Relaxed surfaces of V13In2 (P4/mmm)

Miller indices refer to the conventional cell with roughly a = 3.0 Å, c = 24.4 Å. A slab's termination, or an adsorbate's site, needn't be the most stable one. Unless it was free, the lattice is the bulk crystal's, which may come from another functional.

A (102) slab (16 In and 104 V atoms), relaxed in r2SCAN with the first 44 atoms held:
120
Lattice="6.0651 0 0 -2.8529 25.4339 0 0 0 26.4153" pbc="T T F"
V 0 21.105 11.028
V 3.033 21.105 11.028
V 1.382 3.243 11.326
V 4.414 3.243 11.326
V -1.561 16.388 11.431
V 1.471 16.388 11.431
V 0 23.989 11.736
V 3.033 23.989 11.736
V 1.382 6.156 12.041
V 4.414 6.156 12.041
V -1.561 19.3 12.146
V 1.471 19.3 12.146
V 2.853 1.438 12.443
V 5.885 1.438 12.443
V -0.09 14.646 12.564
V 2.943 14.646 12.564
V -1.561 22.156 12.846
V 1.471 22.156 12.846
In 1.382 9.484 12.857
In 4.414 9.484 12.857
V -0.18 4.389 13.168
V 2.853 4.389 13.168
V -0.09 17.432 13.248
V 2.943 17.432 13.248
In 1.382 12.337 13.558
In 4.414 12.337 13.558
V -1.561 25.099 13.569
V 1.471 25.099 13.569
V -0.18 7.175 13.851
V 2.853 7.175 13.851
V -0.09 20.383 13.972
V 2.943 20.383 13.972
V 1.292 2.521 14.27
V 4.324 2.521 14.27
V -1.651 15.665 14.375
V 1.382 15.665 14.375
V -0.09 23.266 14.68
V 2.943 23.266 14.68
V 1.292 5.434 14.985
V 4.324 5.434 14.985
V -1.651 18.578 15.089
V 1.382 18.578 15.089
V 2.763 0.716 15.387
V 5.796 0.716 15.387
V 0.011 5.898 7.413
V 3.044 5.898 7.413
In -1.544 14.266 7.519
In 1.489 14.266 7.519
V 1.489 1.231 7.812
V 4.522 1.231 7.812
V -0.042 8.5 8.027
V 2.99 8.5 8.027
V 0.066 21.997 8.218
V 3.099 21.997 8.218
V 1.555 3.949 8.459
V 4.588 3.949 8.459
V -1.546 17.258 8.65
V 1.486 17.258 8.65
V 0.16 24.715 8.85
V 3.192 24.715 8.85
V 1.477 6.825 9.123
V 4.509 6.825 9.123
V -1.434 20.047 9.263
V 1.598 20.047 9.263
V -0.065 2.133 9.538
V 2.968 2.133 9.538
V -0.05 15.454 9.643
V 2.982 15.454 9.643
In 1.443 10.248 9.804
In 4.476 10.248 9.804
V -1.463 22.873 9.944
V 1.569 22.873 9.944
V -0.081 5.067 10.237
V 2.952 5.067 10.237
V -0.023 18.191 10.346
V 3.009 18.191 10.346
In 1.448 13.099 10.507
In 4.48 13.099 10.507
V 1.397 0.365 10.63
V 4.43 0.365 10.63
V -0.104 7.923 10.901
V 2.929 7.923 10.901
V -0.166 13.899 15.514
V 2.867 13.899 15.514
V -1.667 21.456 15.785
V 1.366 21.456 15.785
In 1.315 8.723 15.908
In 4.348 8.723 15.908
V -0.246 3.631 16.069
V 2.786 3.631 16.069
V -0.189 16.754 16.179
V 2.844 16.754 16.179
V -1.659 24.382 16.472
V 1.374 24.382 16.472
In 1.32 11.573 16.612
In 4.353 11.573 16.612
V -0.219 6.368 16.773
V 2.813 6.368 16.773
V -0.205 19.688 16.877
V 2.828 19.688 16.877
V 1.165 1.774 17.152
V 4.197 1.774 17.152
V 1.286 14.997 17.292
V 4.319 14.997 17.292
V -0.249 22.54 17.565
V 2.783 22.54 17.565
V 1.277 4.563 17.765
V 4.309 4.563 17.765
V -1.825 17.872 17.956
V 1.208 17.872 17.956
V -0.156 25.258 18.197
V 2.877 25.258 18.197
V -0.227 13.321 18.388
V 2.805 13.321 18.388
V -1.759 20.59 18.603
V 1.274 20.59 18.603
In 1.274 7.556 18.897
In 4.307 7.556 18.897
V -0.281 15.923 19.002
V 2.752 15.923 19.002
